Relaxed surfaces of Ga4SiSe4 (I-4)

Miller indices refer to the conventional cell with roughly a = 8.7 Å, c = 5.5 Å. A slab's termination, or an adsorbate's site, needn't be the most stable one. Unless it was free, the lattice is the bulk crystal's, which may come from another functional.

A (110) slab (8 Ga, 8 Se and 2 Si atoms), relaxed in r2SCAN:
18
Lattice="5.6209 0 0 2.8105 6.2383 0 0 0 25.2543" pbc="T T F"
Se 2.727 4.984 6.885
Ga 1.147 0.344 8.035
Se 5.647 2.516 8.144
Ga 7.117 4.384 8.855
Si 5.723 6.203 9.529
Ga 4.228 1.867 10.071
Se 2.829 3.703 10.852
Ga 4.262 5.655 11.346
Se 5.663 1.329 12.025
Se 5.663 4.909 13.229
Ga 4.262 0.583 13.908
Se 2.829 2.536 14.402
Ga 4.228 4.372 15.183
Si 0.102 0.036 15.725
Ga 1.496 1.854 16.399
Se 5.647 3.723 17.11
Ga 6.768 5.894 17.219
Se 2.727 1.254 18.37

A (101) slab (12 Ga, 12 Se and 3 Si atoms), relaxed in r2SCAN with the first 9 atoms held:
27
Lattice="6.8421 0 0 1.1544 6.744 0 0 0 27.429" pbc="T T F"
Ga 4.599 5.046 11.711
Se 2.314 4.143 11.895
Se 6.901 1.166 12.908
Ga 1.091 5.523 13.53
Si 5.688 4.797 13.807
Ga 5.626 2.53 14.515
Se 3.32 1.683 14.708
Ga 4.593 6.089 15.474
Se 2.22 5.451 15.718
Se 4.364 6.511 6.685
Ga 5.176 0.003 7.687
Se 2.262 3.209 8.018
Ga 2.181 0.938 8.605
Si 1.233 6.706 9.208
Ga 1.15 4.367 9.745
Se 5.633 3.63 9.956
Ga 5.697 1.313 10.765
Se 3.339 0.616 10.854
Ga 2.29 3.088 16.442
Se 6.836 2.223 16.66
Se 5.656 5.973 17.673
Ga 5.646 3.564 18.399
Si 3.376 2.846 18.558
Ga 2.958 0.542 18.996
Ga 2.003 4.307 19.806
Se 2.429 6.54 20.379
Se 6.716 3.649 20.507

A (210) slab (24 Ga, 24 Se and 6 Si atoms), relaxed in r2SCAN:
54
Lattice="5.6209 0 0 0 19.7272 0 0 0 23.9887" pbc="T T F"
Se 0.483 7.827 6.371
Si 5.415 3.975 6.677
Se 5.46 11.635 6.9
Se 5.485 15.852 6.854
Se 0.034 0.097 7.039
Ga 1.127 5.813 7.412
Ga 1.071 9.763 7.494
Ga 1.119 17.662 7.542
Ga 1.106 2.253 7.64
Ga 4.346 4.025 8.864
Se 2.87 13.792 8.852
Ga 4.342 11.812 9.001
Ga 4.303 15.782 8.952
Ga 4.169 19.683 9.019
Se 2.888 6.035 9.071
Se 2.889 9.729 9.072
Si 2.883 17.708 9.076
Se 2.883 2.02 9.256
Se 0.091 7.894 10.894
Ga 1.497 13.731 10.913
Se 0.014 0.073 11.013
Se 0.043 3.886 10.994
Si 0.068 11.829 10.962
Se 0.036 15.723 11.046
Ga 1.413 17.756 10.961
Ga 1.498 5.858 11.111
Ga 1.48 9.924 11.09
Se 2.847 2.031 12.942
Ga 4.29 7.831 12.899
Ga 4.309 11.897 12.878
Ga 4.224 -0.002 13.027
Si 2.879 5.925 13.027
Se 2.853 13.868 12.995
Se 2.824 17.682 12.975
Ga 4.308 4.023 13.076
Se 2.902 9.86 13.095
Se 0.072 15.735 14.733
Si 0.072 0.047 14.913
Se 0.078 8.025 14.917
Se 0.078 11.719 14.918
Ga 1.493 1.973 15.037
Ga 1.532 5.943 14.988
Ga 1.359 17.799 14.97
Se 0.059 3.962 15.137
Ga 1.535 13.73 15.125
Ga 3.916 15.502 16.349
Ga 3.929 0.093 16.447
Ga 3.882 7.991 16.495
Ga 3.938 11.942 16.577
Se 2.844 17.657 16.95
Se 2.674 1.902 17.135
Se 2.65 6.119 17.089
Si 2.605 13.78 17.311
Se 3.294 9.927 17.618

A (310) slab (16 Ga, 16 Se and 4 Si atoms), relaxed in r2SCAN:
36
Lattice="5.6209 0 0 2.8105 13.9492 0 0 0 26.9605" pbc="T T F"
Se 2.927 12.854 7.072
Se 2.748 8.726 7.563
Ga 3.864 10.767 7.744
Ga 7.248 12.667 8.987
Si 5.602 11.051 9.316
Ga 7.108 9.182 9.536
Se 5.628 7.215 9.762
Se 5.538 3.314 10.311
Ga 1.157 5.242 10.635
Se 2.844 13.467 10.949
Ga 4.239 11.428 11.235
Se 2.785 9.479 11.656
Ga 4.212 7.506 11.773
Si 2.917 5.557 12.144
Ga 4.32 3.632 12.36
Se 2.836 1.674 12.5
Ga 7.052 13.666 12.964
Se 5.664 11.625 13.212
Se 5.664 7.904 13.748
Ga 1.431 5.863 13.996
Se 5.647 3.906 14.461
Ga 1.509 1.947 14.601
Si 0.107 0.023 14.816
Ga 4.212 12.023 15.188
Se 2.785 10.05 15.304
Ga 4.239 8.101 15.726
Se 2.844 6.062 16.012
Ga 3.968 0.337 16.325
Se 2.728 2.266 16.649
Se 5.628 12.314 17.198
Ga 7.108 10.347 17.425
Si 5.602 8.478 17.644
Ga 1.627 6.862 17.973
Ga 3.864 8.762 19.216
Se 2.748 10.803 19.397
Se 2.927 6.675 19.889
